Relaxed surfaces of Sc2SiNi (Amm2)

Miller indices refer to the conventional cell with roughly a = 4.0 Å, b = 3.5 Å, c = 10.0 Å. A slab's termination, or an adsorbate's site, needn't be the most stable one. Unless it was free, the lattice is the bulk crystal's, which may come from another functional.

A (001) slab (3 Ni, 6 Sc and 3 Si atoms), relaxed in r2SCAN+rVV10 with the first 4 atoms held:
12
Lattice="3.4917 0 0 0 3.9656 0 0 0 27.7766" pbc="T T F"
Sc 1.746 0 12.446
Ni 0 1.983 13.207
Si 0 0 14.587
Sc 1.746 1.983 15.331
Sc 0 0 7.466
Ni 1.746 1.983 8.278
Si 1.746 0 9.584
Sc 0 1.983 10.319
Sc 0 0 17.45
Ni 1.746 1.983 18.202
Si 1.746 0 19.616
Sc 0 1.983 20.18
